Relaxed structures from a DFT study of interstitial H in amorphous In-Ga-Zn oxide (In:Ga:Zn = 10:1:1)

They can include metastable forms and reference structures, such as a clean host or a free molecule. Learned potentials proposed many of the starting structures, and made any amorphous part.

A periodic cell (Ga6HIn60O105Zn6, charge -1), relaxed in r2SCAN:
178
Lattice="13.3438 0 0 0 13.3438 0 0 0 13.3438" pbc="T T T"
In 8.287 7.034 0.144
O 6.01 0.92 0.22
O 3.309 1.647 0.215
In 11.916 1.502 0.306
O 0.405 2.589 0.34
O 4.189 5.951 0.277
O 6.481 9.168 0.389
O 6.941 5.466 0.525
O 9.301 8.989 0.497
Ga 11.167 9.301 0.472
In 3.387 3.893 0.571
O 8.093 12.153 0.709
O 1.21 10.679 0.805
O 4.081 11.792 0.783
O 11.48 11.118 0.863
In 6.641 2.952 1.15
O 12.833 5.12 1.095
Ga 1.754 8.942 1.238
O 10.709 2.91 1.29
O 3.544 8.959 1.643
In 5.205 10.25 1.641
In 11.115 6.059 1.707
O 11.712 8.11 1.728
In 9.967 12.491 1.7
In 4.729 0.194 1.811
Zn 0.28 3.582 1.952
In 5.354 5.861 1.991
O 11.989 0.171 2.131
O 5.025 3.787 2.136
In 13.249 11.731 2.076
O 9.051 6.855 2.217
O 2.159 4.2 2.311
In 9.252 8.844 2.804
O 6.279 1.323 2.867
O 1.312 8.141 2.877
O 5.834 11.905 2.95
O 3.223 0.956 3.05
In 9.721 2.532 3.04
O 7.892 3.578 3.004
O 9.392 10.894 2.978
O 9.153 0.511 3.056
O 3.821 6.438 3.325
O 10.498 4.776 3.353
In 1.701 6.016 3.411
O 12.549 10.404 3.537
O 6.635 6.257 3.57
O 0.231 2.723 3.679
In 3.283 8.727 3.742
O 5.432 9.123 3.652
In 8.556 5.464 3.847
O 12.997 6.119 3.835
In 12.703 8.289 3.758
O 0.726 12.701 3.817
In 2.535 2.818 3.93
In 7.416 13.081 3.87
O 3.176 10.797 4.129
In 12.481 0.817 4.177
In 6.299 2.826 4.337
O 10.684 8.373 4.321
Zn 10.659 10.822 4.404
In 12.214 4.224 4.46
Ga 6.47 7.848 4.466
In 2.749 12.908 4.514
O 8.059 8.703 4.634
O 11.01 2.36 4.696
In 5.242 10.957 4.825
O 4.413 3.518 4.858
O 2.004 4.753 5.206
O 11.558 12.387 5.165
In 4.04 5.704 5.348
O 2.717 7.437 5.284
In 0.087 11.217 5.402
O 7.186 1.163 5.542
O 7.101 11.737 5.582
O 2.535 1.621 5.681
O 0.172 9.055 5.676
O 7.434 3.931 5.833
O 8.906 6.299 5.773
Ga 9.514 8.214 5.778
O 4.428 12.674 5.808
O 5.703 7.113 5.97
O 12.962 1.121 6.246
O 9.85 10.254 6.15
O 1.735 12.212 6.343
O 12.328 4.417 6.515
O 4.611 9.947 6.583
Zn 0.843 5.109 6.774
In 3.87 2.847 6.871
In 1.841 8.146 6.927
In 11.421 2.201 6.989
In 8.313 2.258 6.984
In 6.961 5.635 6.951
In 5.998 13.31 7.044
In 10.749 12.168 7.148
O 9.873 0.709 7.186
In 1.334 0.797 7.223
O 4.645 4.836 7.182
O 10.574 7.707 7.22
In 8.06 10.657 7.194
In 10.48 5.581 7.329
In 12.289 8.79 7.411
O 12.484 11.015 7.412
In 3.312 11.323 7.458
O 5.58 1.972 7.624
O 9.971 3.527 7.621
O 0.213 6.984 7.551
In 5.425 8.495 7.794
O 7.579 8.758 7.852
O 1.646 9.805 8.11
O 3.451 7.701 8.238
O 2.6 2.013 8.409
O 7.071 12.042 8.413
O 1.904 5.025 8.476
O 8.551 5.657 8.475
O 4.513 12.75 8.558
O 6.094 6.647 8.667
O 9.676 11.126 8.735
O 12.198 1.874 9.029
O 7.848 2.554 8.988
In 4.043 5.85 9.009
O 1.188 12.98 9.043
O 11.556 5.542 9.146
In 0.288 11.011 9.271
H 3.063 11.09 9.297
In 0.275 6.103 9.509
O 12.424 9.135 9.504
In 5.804 2.759 9.578
Ga 8.38 4.19 9.623
In 7.877 7.418 9.55
O 5.013 9.551 9.637
In 3.122 0.303 9.883
In 2.905 9.172 9.889
In 2.14 3.445 10.004
In 11.536 3.577 9.953
O 4.119 4.011 9.971
Zn 8.587 12.133 9.963
In 10.533 9.741 10.201
In 5.676 11.759 10.155
O 12.095 12.156 10.242
In 13.177 0.645 10.39
O 0.218 4.113 10.428
O 9.673 7.88 10.443
O 6.801 4.39 10.524
O 1.674 7.448 10.467
O 4.816 1.328 10.66
O 9.738 4.421 10.81
O 7.363 13.156 10.94
O 1.713 1.561 10.973
Zn 10.733 6.347 10.965
O 4.484 6.736 10.992
O 1.302 10.307 11.062
O 6.882 10.356 11.204
O 3.842 12.227 11.275
O 12.61 6.484 11.494
O 9.625 11.109 11.529
O 7.167 7.236 11.634
In 0.143 8.498 11.561
In 5.593 8.721 11.636
O 11.624 3.022 12.03
In 5.777 5.379 12.021
O 3.577 9.121 12.058
O 11.775 9.524 12.114
In 11.494 11.956 12.222
O 2.116 4.71 12.345
In 2.8 6.819 12.285
Ga 4.775 1.649 12.413
O 13.168 0.104 12.511
In 13.333 4.548 12.508
In 2.788 11.038 12.61
In 8.018 0.46 12.764
O 5.197 3.438 12.751
Zn 1.55 1.276 12.905
In 9.806 3.762 12.875
In 8.041 10.464 12.889
O 10.281 0.209 13.079
O 10.048 5.853 13.143
O 8.195 2.519 13.183
O 1.232 7.822 13.264

A periodic cell (Ga6HIn60O105Zn6, charge -1), relaxed in HSE06:
178
Lattice="13.3438 0 0 0 13.3438 0 0 0 13.3438" pbc="T T T"
In 8.305 7.044 0.124
O 5.987 0.939 0.237
O 3.287 1.707 0.198
In 11.901 1.508 0.307
O 0.373 2.592 0.346
O 4.202 5.976 0.294
O 6.462 9.225 0.376
O 6.94 5.526 0.516
O 9.29 8.99 0.472
Ga 11.157 9.311 0.458
In 3.398 3.926 0.582
O 8.104 12.16 0.69
O 1.232 10.698 0.824
O 11.49 11.127 0.836
O 4.091 11.799 0.782
O 12.815 5.12 1.099
In 6.631 2.93 1.173
O 10.67 2.882 1.288
Ga 1.763 8.957 1.252
In 11.112 6.068 1.688
O 11.683 8.122 1.728
O 3.549 8.98 1.667
In 5.201 10.264 1.652
In 9.964 12.49 1.696
In 4.739 0.183 1.826
Zn 0.307 3.594 1.949
In 5.362 5.87 1.997
O 11.99 0.158 2.137
O 5.044 3.808 2.129
In 13.244 11.726 2.084
O 9.068 6.864 2.201
O 2.179 4.198 2.333
In 9.292 8.831 2.795
O 6.274 1.337 2.892
O 1.327 8.134 2.881
O 9.451 10.866 2.945
In 9.717 2.507 3.043
O 7.906 3.572 3.04
O 5.836 11.915 2.961
O 9.13 0.492 3.055
O 3.236 0.937 3.054
O 10.511 4.791 3.335
O 3.833 6.433 3.345
In 1.719 6.012 3.428
O 6.662 6.274 3.543
O 12.583 10.393 3.54
O 0.233 2.735 3.679
O 5.441 9.129 3.67
In 8.575 5.478 3.814
O 13.026 6.119 3.848
In 12.722 8.28 3.761
In 3.295 8.728 3.752
O 0.729 12.698 3.823
In 2.543 2.806 3.929
In 7.399 13.1 3.897
O 3.201 10.795 4.132
In 12.496 0.816 4.181
O 10.71 8.391 4.321
In 6.308 2.832 4.365
In 12.207 4.223 4.444
Zn 10.671 10.809 4.409
Ga 6.484 7.846 4.462
In 2.755 12.889 4.509
O 8.087 8.676 4.611
O 11.021 2.346 4.668
In 5.247 10.956 4.838
O 4.416 3.507 4.855
O 2.018 4.766 5.212
O 11.578 12.374 5.176
O 2.744 7.462 5.303
In 4.035 5.707 5.362
In 0.088 11.204 5.407
O 7.18 1.161 5.571
O 7.099 11.734 5.581
O 2.54 1.612 5.667
O 0.168 9.048 5.686
O 8.911 6.279 5.754
Ga 9.533 8.197 5.759
O 4.427 12.664 5.82
O 7.394 3.912 5.88
O 5.724 7.098 5.961
O 12.974 1.152 6.246
O 9.829 10.255 6.154
O 1.744 12.188 6.335
O 12.309 4.435 6.486
O 4.629 9.951 6.601
Zn 0.821 5.111 6.761
In 3.867 2.842 6.856
In 6.985 5.643 6.94
In 1.842 8.131 6.941
In 11.416 2.182 6.997
In 8.317 2.253 6.995
In 10.745 12.142 7.144
In 5.981 13.307 7.059
O 9.887 0.691 7.186
In 1.343 0.767 7.195
O 4.602 4.83 7.181
O 10.595 7.681 7.187
In 8.052 10.657 7.203
In 10.487 5.561 7.329
In 12.294 8.776 7.416
O 12.482 11.002 7.412
In 3.318 11.311 7.463
O 5.54 1.952 7.642
O 9.964 3.514 7.557
O 0.219 6.99 7.573
In 5.411 8.484 7.801
O 7.551 8.775 7.872
O 1.649 9.781 8.118
O 3.451 7.677 8.247
O 2.588 1.988 8.371
O 7.065 12.045 8.408
O 1.864 5.011 8.468
O 8.554 5.655 8.476
O 6.101 6.637 8.648
O 4.514 12.74 8.573
O 9.673 11.12 8.736
O 7.819 2.576 8.975
In 4.058 5.838 9.017
O 1.184 12.971 9.024
O 12.173 1.881 9.054
O 11.568 5.505 9.141
In 0.297 10.994 9.267
H 3.045 11.094 9.284
In 0.283 6.094 9.519
In 7.873 7.424 9.537
O 12.414 9.14 9.495
In 5.777 2.76 9.576
Ga 8.352 4.198 9.634
O 4.999 9.533 9.645
In 3.122 0.289 9.881
In 2.109 3.41 9.917
O 4.075 3.991 9.941
In 2.903 9.159 9.895
In 11.551 3.576 9.996
Zn 8.579 12.124 9.97
In 10.541 9.742 10.205
In 5.669 11.756 10.154
O 12.113 12.132 10.249
In 13.173 0.623 10.362
O 9.676 7.882 10.4
O 0.237 4.111 10.459
O 6.766 4.394 10.519
O 1.675 7.443 10.479
O 4.795 1.343 10.676
O 9.725 4.399 10.804
O 1.703 1.55 10.931
Zn 10.738 6.35 10.927
O 4.481 6.714 11.003
O 7.365 13.156 10.955
O 1.313 10.293 11.056
O 6.876 10.373 11.197
O 3.835 12.213 11.264
O 12.611 6.485 11.478
O 9.634 11.1 11.529
O 7.171 7.269 11.617
In 0.152 8.497 11.564
In 5.597 8.738 11.638
In 5.787 5.396 12.038
O 11.613 3.061 12.058
O 3.591 9.122 12.06
O 11.777 9.497 12.107
In 11.48 11.981 12.215
In 2.804 6.822 12.299
Ga 4.761 1.687 12.424
O 2.095 4.762 12.435
O 13.128 0.142 12.474
In 13.334 4.567 12.524
In 2.806 11.028 12.611
In 8.002 0.469 12.77
O 5.205 3.464 12.765
Zn 1.535 1.339 12.866
In 9.79 3.759 12.881
In 8.033 10.476 12.88
O 10.273 0.215 13.085
O 10.034 5.84 13.144
O 8.178 2.522 13.202
O 1.251 7.856 13.261

A periodic cell (Ga6HIn60O105Zn6, charge -1), relaxed in r2SCAN:
178
Lattice="13.3438 0 0 0 13.3438 0 0 0 13.3438" pbc="T T T"
O 6.019 0.935 0.219
O 3.315 1.628 0.2
In 8.29 7.004 0.168
In 11.914 1.482 0.296
O 0.405 2.572 0.328
O 4.163 5.947 0.306
O 6.46 9.18 0.376
O 9.282 8.977 0.514
Ga 11.152 9.29 0.504
In 3.378 3.875 0.562
O 6.915 5.45 0.555
O 4.07 11.815 0.738
O 8.085 12.148 0.709
O 1.192 10.669 0.803
O 11.464 11.114 0.878
In 6.646 2.991 1.149
O 12.853 5.116 1.094
O 10.736 2.913 1.287
Ga 1.724 8.93 1.252
In 5.183 10.258 1.605
In 11.13 6.046 1.73
O 3.503 9.01 1.692
In 9.96 12.481 1.697
In 4.73 0.216 1.789
O 11.695 8.103 1.765
Zn 0.261 3.55 1.942
In 5.309 5.862 2.029
O 11.973 0.169 2.131
O 5.002 3.784 2.139
In 13.224 11.726 2.066
O 9.041 6.852 2.242
O 2.149 4.187 2.291
In 9.246 8.838 2.825
O 6.261 1.341 2.877
O 1.304 8.126 2.901
O 5.848 11.918 2.887
O 9.149 0.534 3.016
O 3.217 0.978 3.018
In 9.721 2.547 3.024
O 7.881 3.585 3.005
O 9.394 10.888 2.987
In 1.658 5.993 3.342
O 10.48 4.762 3.36
O 3.764 6.471 3.37
O 12.551 10.397 3.539
O 6.61 6.258 3.585
O 5.439 9.112 3.617
O 0.23 2.72 3.677
O 12.961 6.106 3.813
In 12.698 8.288 3.798
In 3.268 8.732 3.789
O 0.725 12.697 3.777
In 2.547 2.841 3.928
In 8.54 5.466 3.862
In 7.426 13.137 3.857
In 12.472 0.806 4.17
In 6.288 2.854 4.346
O 3.216 10.784 4.303
O 10.678 8.39 4.353
Zn 10.643 10.809 4.427
In 12.2 4.202 4.458
Ga 6.457 7.852 4.484
In 2.742 12.933 4.465
O 10.996 2.338 4.685
O 8.047 8.708 4.659
In 5.364 10.965 4.743
O 4.407 3.551 4.871
O 1.998 4.794 5.164
O 11.557 12.368 5.18
In 3.985 5.768 5.406
In 0.083 11.22 5.394
O 7.191 1.204 5.545
O 2.807 7.585 5.458
O 7.176 11.803 5.543
O 2.536 1.642 5.673
O 0.188 9.072 5.699
O 4.505 12.735 5.701
O 7.445 3.94 5.841
O 8.909 6.3 5.782
Ga 9.506 8.22 5.807
O 5.71 7.115 5.995
O 12.966 1.103 6.231
O 9.829 10.248 6.181
O 1.738 12.256 6.277
O 12.309 4.332 6.512
O 5.013 10.07 6.606
Zn 0.845 5.086 6.727
In 3.865 2.856 6.875
In 11.436 2.192 6.988
In 8.345 2.258 6.983
In 6.946 5.628 6.968
In 6.024 13.327 7.03
In 1.799 8.252 7.069
O 9.889 0.698 7.19
In 1.333 0.792 7.216
O 4.651 4.838 7.196
O 10.558 7.691 7.247
In 8.013 10.652 7.19
In 3.483 11.391 7.151
In 10.761 12.143 7.173
In 10.476 5.56 7.327
O 0.196 6.808 7.432
O 12.522 10.994 7.425
In 12.29 8.719 7.46
O 5.537 1.937 7.654
O 9.979 3.509 7.672
In 5.423 8.486 7.826
O 7.587 8.76 7.915
O 3.455 7.7 8.29
O 2.24 10.228 8.276
O 2.604 1.994 8.406
H 0.668 8.839 8.393
O 7.053 12.073 8.406
O 1.942 4.983 8.476
O 8.539 5.64 8.482
O 4.438 12.648 8.523
O 6.083 6.639 8.699
O 9.643 11.15 8.743
O 12.212 1.851 9.028
O 7.831 2.538 8.98
In 4.032 5.822 9.03
O 1.197 12.963 9.03
O 11.546 5.529 9.144
In 0.348 10.967 9.235
In 0.282 6.063 9.457
In 5.8 2.727 9.599
Ga 8.375 4.169 9.627
In 7.872 7.394 9.574
O 12.305 9.146 9.579
O 4.966 9.595 9.652
In 3.109 0.28 9.853
In 11.53 3.554 9.941
In 2.138 3.42 10.005
O 4.126 3.975 9.996
In 2.935 9.102 9.973
Zn 8.575 12.171 9.957
In 5.665 11.708 10.125
In 10.453 9.745 10.226
O 12.14 12.12 10.246
In 13.186 0.611 10.384
O 0.215 4.097 10.412
O 6.802 4.361 10.545
O 1.654 7.396 10.484
O 9.637 7.861 10.504
O 4.819 1.254 10.665
O 9.737 4.408 10.812
Zn 10.734 6.336 10.937
O 1.718 1.535 10.972
O 4.463 6.728 11.01
O 1.32 10.242 11.032
O 7.339 13.141 10.957
O 3.747 12.055 11.118
O 6.904 10.315 11.18
O 12.599 6.449 11.483
In 0.092 8.464 11.544
O 9.613 11.131 11.547
O 7.146 7.206 11.666
In 5.598 8.712 11.663
O 11.627 3.005 12.02
In 5.775 5.379 12.029
O 3.582 9.089 12.113
O 11.767 9.523 12.16
In 11.512 11.924 12.219
O 2.109 4.684 12.343
In 2.77 6.788 12.305
Ga 4.784 1.653 12.405
O 13.182 0.077 12.523
In 13.321 4.532 12.495
In 2.755 11.013 12.612
O 5.191 3.438 12.748
In 8.026 0.458 12.771
Zn 1.548 1.252 12.904
In 9.818 3.752 12.874
In 8.039 10.46 12.888
O 10.285 0.195 13.068
O 8.204 2.518 13.199
O 10.046 5.832 13.18
O 1.208 7.819 13.268

A periodic cell (Ga6HIn60O105Zn6, charge -1), relaxed in HSE06:
178
Lattice="13.3438 0 0 0 13.3438 0 0 0 13.3438" pbc="T T T"
O 5.996 0.952 0.235
O 3.29 1.686 0.186
In 8.301 7.015 0.151
In 11.9 1.488 0.296
O 0.372 2.577 0.334
O 4.173 5.969 0.323
O 6.447 9.226 0.373
O 6.914 5.503 0.545
O 9.274 8.979 0.49
Ga 11.145 9.3 0.491
In 3.389 3.905 0.574
O 4.083 11.816 0.743
O 8.098 12.158 0.694
O 1.217 10.687 0.819
O 11.475 11.123 0.853
O 12.829 5.115 1.097
In 6.636 2.97 1.168
O 10.692 2.883 1.28
Ga 1.736 8.942 1.263
In 5.178 10.266 1.623
In 11.121 6.054 1.708
O 3.511 9.017 1.711
In 9.961 12.483 1.694
In 4.747 0.201 1.806
O 11.67 8.111 1.761
Zn 0.29 3.564 1.939
In 5.318 5.869 2.034
O 11.974 0.158 2.134
O 5.021 3.802 2.131
In 13.222 11.721 2.073
O 9.056 6.86 2.226
O 2.168 4.188 2.316
In 9.283 8.826 2.815
O 6.264 1.349 2.901
O 1.319 8.117 2.903
O 5.854 11.922 2.905
O 9.132 0.513 3.024
O 3.236 0.956 3.025
In 9.718 2.524 3.026
O 7.895 3.58 3.036
O 9.448 10.861 2.955
O 10.495 4.774 3.34
In 1.68 5.989 3.371
O 3.78 6.467 3.393
O 12.584 10.386 3.539
O 6.638 6.271 3.559
O 5.447 9.116 3.636
O 0.234 2.731 3.677
In 8.56 5.478 3.831
O 12.995 6.105 3.832
In 12.719 8.279 3.798
In 3.281 8.732 3.798
O 0.724 12.698 3.78
In 2.559 2.826 3.928
In 7.414 13.146 3.885
In 12.486 0.806 4.173
O 10.705 8.407 4.349
O 3.24 10.791 4.259
In 6.3 2.854 4.371
In 12.195 4.201 4.441
Zn 10.654 10.793 4.431
Ga 6.472 7.847 4.478
In 2.746 12.91 4.456
O 8.075 8.677 4.635
O 11.008 2.328 4.657
In 5.36 10.961 4.757
O 4.413 3.531 4.868
O 2.016 4.799 5.179
O 11.573 12.354 5.187
In 3.981 5.774 5.423
In 0.081 11.208 5.398
O 2.819 7.602 5.47
O 7.167 11.789 5.548
O 7.185 1.193 5.577
O 2.541 1.629 5.659
O 0.186 9.067 5.706
O 4.497 12.716 5.726
O 8.918 6.277 5.762
Ga 9.527 8.203 5.786
O 7.407 3.917 5.886
O 5.729 7.099 5.985
O 12.973 1.126 6.232
O 9.812 10.245 6.184
O 1.745 12.231 6.263
O 12.293 4.341 6.485
O 4.97 10.045 6.6
Zn 0.826 5.09 6.721
In 3.864 2.848 6.859
In 11.437 2.187 6.994
In 8.349 2.251 6.994
In 6.959 5.63 6.958
In 6.008 13.322 7.046
In 1.801 8.244 7.081
O 9.907 0.688 7.187
In 1.341 0.763 7.187
O 4.615 4.831 7.194
O 10.585 7.665 7.211
In 8.016 10.654 7.204
In 3.481 11.384 7.17
In 10.762 12.126 7.169
In 10.478 5.542 7.325
O 12.521 10.989 7.426
O 0.202 6.811 7.454
In 12.303 8.705 7.465
O 9.97 3.5 7.613
O 5.497 1.912 7.675
In 5.409 8.481 7.828
O 7.556 8.779 7.932
O 3.454 7.683 8.3
O 2.25 10.221 8.287
O 2.59 1.974 8.37
H 0.678 8.844 8.402
O 7.038 12.066 8.406
O 1.916 4.977 8.473
O 8.536 5.64 8.48
O 4.43 12.633 8.541
O 6.082 6.633 8.678
O 9.641 11.15 8.743
O 7.802 2.56 8.968
In 4.038 5.813 9.036
O 1.2 12.954 9.012
O 12.19 1.862 9.05
O 11.555 5.495 9.135
In 0.352 10.95 9.232
In 0.29 6.06 9.467
In 5.775 2.733 9.597
Ga 8.35 4.178 9.634
In 7.86 7.398 9.559
O 12.297 9.152 9.57
O 4.961 9.581 9.66
In 3.109 0.275 9.855
In 2.112 3.391 9.928
In 11.545 3.557 9.98
O 4.087 3.961 9.97
In 2.933 9.088 9.978
Zn 8.568 12.163 9.967
In 5.654 11.699 10.129
In 10.46 9.745 10.229
O 12.156 12.102 10.252
In 13.184 0.591 10.355
O 0.232 4.101 10.439
O 6.772 4.369 10.539
O 1.656 7.394 10.496
O 9.635 7.864 10.455
O 4.799 1.278 10.68
O 9.724 4.388 10.804
O 1.707 1.531 10.933
Zn 10.737 6.341 10.894
O 4.459 6.708 11.021
O 1.33 10.233 11.027
O 7.342 13.146 10.97
O 3.747 12.066 11.13
O 6.888 10.339 11.191
O 12.597 6.457 11.466
In 0.102 8.468 11.544
O 9.619 11.119 11.545
O 7.147 7.238 11.651
In 5.602 8.729 11.671
O 11.617 3.046 12.045
In 5.783 5.394 12.044
O 3.596 9.095 12.11
O 11.771 9.505 12.153
In 11.5 11.946 12.212
In 2.774 6.79 12.318
Ga 4.768 1.686 12.418
O 2.086 4.732 12.428
O 13.143 0.115 12.485
In 13.32 4.553 12.509
In 2.776 11.006 12.614
In 8.01 0.467 12.775
O 5.197 3.461 12.76
Zn 1.531 1.312 12.867
In 9.8 3.751 12.877
In 8.031 10.472 12.887
O 10.278 0.199 13.071
O 8.185 2.522 13.21
O 10.028 5.82 13.18
O 1.228 7.853 13.262

A periodic cell (Ga6HIn60O105Zn6, charge -1), relaxed in r2SCAN:
178
Lattice="13.3438 0 0 0 13.3438 0 0 0 13.3438" pbc="T T T"
O 3.313 1.769 0.242
In 8.287 7.053 0.162
O 6.038 0.995 0.276
In 11.853 1.526 0.28
O 0.393 2.536 0.315
O 4.205 5.949 0.301
O 6.516 9.132 0.412
Ga 11.175 9.318 0.431
O 6.965 5.446 0.545
O 9.313 9.001 0.473
In 3.39 3.916 0.572
O 8.036 12.122 0.698
O 11.424 11.14 0.833
O 4.266 11.914 0.836
O 1.138 10.652 0.938
In 6.693 3.06 1.133
O 12.857 5.1 1.111
Ga 1.823 8.951 1.178
O 10.672 2.931 1.282
In 5.264 10.269 1.637
In 11.149 6.077 1.693
O 11.696 8.145 1.722
O 3.582 9.025 1.665
In 9.912 12.495 1.687
In 4.871 0.261 1.931
Zn 0.31 3.526 1.925
In 5.352 5.873 2.017
O 11.937 0.197 2.132
In 13.154 11.754 2.097
O 5.059 3.792 2.159
O 9.065 6.881 2.209
O 2.166 4.204 2.316
In 9.312 8.858 2.797
O 6.377 1.346 2.946
O 1.347 8.15 2.856
O 7.913 3.614 3.031
O 9.378 10.908 2.999
O 5.937 11.916 2.993
O 9.193 0.521 3.093
O 3.276 0.989 3.072
In 9.731 2.551 3.05
O 10.523 4.799 3.337
O 3.817 6.458 3.345
In 1.701 6.029 3.365
O 6.65 6.267 3.574
O 5.459 9.125 3.638
O 12.493 10.417 3.574
O 0.236 2.739 3.685
In 12.738 8.312 3.736
In 3.292 8.751 3.747
In 8.589 5.505 3.818
O 13.008 6.152 3.826
O 0.706 12.725 3.807
In 2.552 2.848 3.951
In 7.488 13.102 3.954
In 12.464 0.846 4.171
O 3.213 10.826 4.175
O 10.717 8.312 4.322
In 6.312 2.869 4.365
Zn 10.626 10.868 4.434
In 12.234 4.257 4.45
Ga 6.482 7.854 4.476
In 2.743 12.928 4.484
O 8.082 8.701 4.632
O 11.011 2.397 4.715
In 5.315 10.957 4.795
O 4.417 3.535 4.892
O 2 4.801 5.196
O 11.543 12.418 5.188
O 2.768 7.517 5.343
In 4.018 5.742 5.376
In 0.074 11.252 5.383
O 7.175 1.162 5.614
O 7.147 11.743 5.626
O 2.545 1.637 5.693
O 0.237 9.099 5.699
O 8.904 6.275 5.767
Ga 9.526 8.185 5.755
O 4.452 12.673 5.803
O 7.419 3.893 5.912
O 5.719 7.112 5.979
O 12.96 1.129 6.239
O 9.888 10.221 6.167
O 1.728 12.239 6.301
O 12.323 4.452 6.511
O 4.717 9.926 6.533
Zn 0.85 5.156 6.769
In 3.866 2.853 6.913
In 8.342 2.236 7.019
In 11.438 2.227 6.987
In 6.945 5.628 6.965
In 1.88 8.245 6.981
In 5.997 13.287 7.062
O 9.9 0.715 7.205
In 1.325 0.795 7.213
O 4.658 4.832 7.186
O 10.538 7.69 7.229
In 8.082 10.639 7.203
In 10.787 12.184 7.186
In 10.456 5.567 7.33
In 12.244 8.774 7.343
In 3.369 11.32 7.258
O 12.52 10.999 7.391
O 0.26 7.046 7.552
O 5.475 1.855 7.738
O 9.979 3.518 7.686
In 5.403 8.487 7.821
O 7.546 8.789 7.92
O 1.981 9.996 8.179
O 3.449 7.655 8.274
O 2.558 1.998 8.42
O 7.03 12.031 8.423
O 1.891 5.001 8.475
O 8.531 5.647 8.476
O 4.345 12.564 8.617
O 6.089 6.657 8.683
O 9.657 11.148 8.715
O 12.203 1.89 9.016
O 7.84 2.496 9.017
In 4.046 5.771 9.018
O 1.203 12.942 9.032
O 11.543 5.555 9.137
In 0.296 10.974 9.245
O 12.43 9.1 9.431
In 0.244 6.097 9.496
Ga 8.36 4.165 9.609
In 7.874 7.415 9.566
O 4.867 9.683 9.57
In 5.807 2.651 9.662
In 3.076 0.368 9.864
O 4.097 3.868 9.908
In 2.092 3.44 10.041
In 11.507 3.583 9.952
In 2.915 9.012 9.997
Zn 8.573 12.143 9.957
In 5.674 11.665 10.114
In 10.565 9.746 10.163
O 12.052 12.097 10.161
In 13.143 0.611 10.347
O 0.183 4.125 10.428
O 9.664 7.903 10.448
O 6.772 4.354 10.492
O 1.634 7.361 10.475
O 4.824 1.153 10.759
O 9.709 4.447 10.796
O 1.358 10.242 10.913
H 2.924 11.289 10.929
O 1.672 1.544 10.998
Zn 10.723 6.367 10.968
O 4.47 6.593 10.951
O 7.304 13.069 10.975
O 6.837 10.254 11.188
O 3.572 11.98 11.194
O 12.584 6.495 11.506
O 9.588 11.09 11.483
In 0.17 8.498 11.569
O 7.15 7.213 11.651
In 5.558 8.676 11.734
O 11.598 3.077 12.037
In 5.816 5.375 12.018
O 3.566 8.882 12.068
O 11.798 9.552 12.075
In 11.406 11.989 12.173
O 2.111 4.698 12.332
In 2.81 6.793 12.295
O 12.927 0.137 12.402
Ga 4.776 1.696 12.477
In 13.322 4.553 12.508
O 5.229 3.469 12.732
In 7.98 0.466 12.777
In 9.784 3.804 12.865
In 8.033 10.45 12.856
Zn 1.541 1.158 12.968
O 10.174 0.228 13.088
O 8.181 2.552 13.128
O 10.05 5.884 13.145
In 2.436 12.019 13.212
O 1.211 7.795 13.281
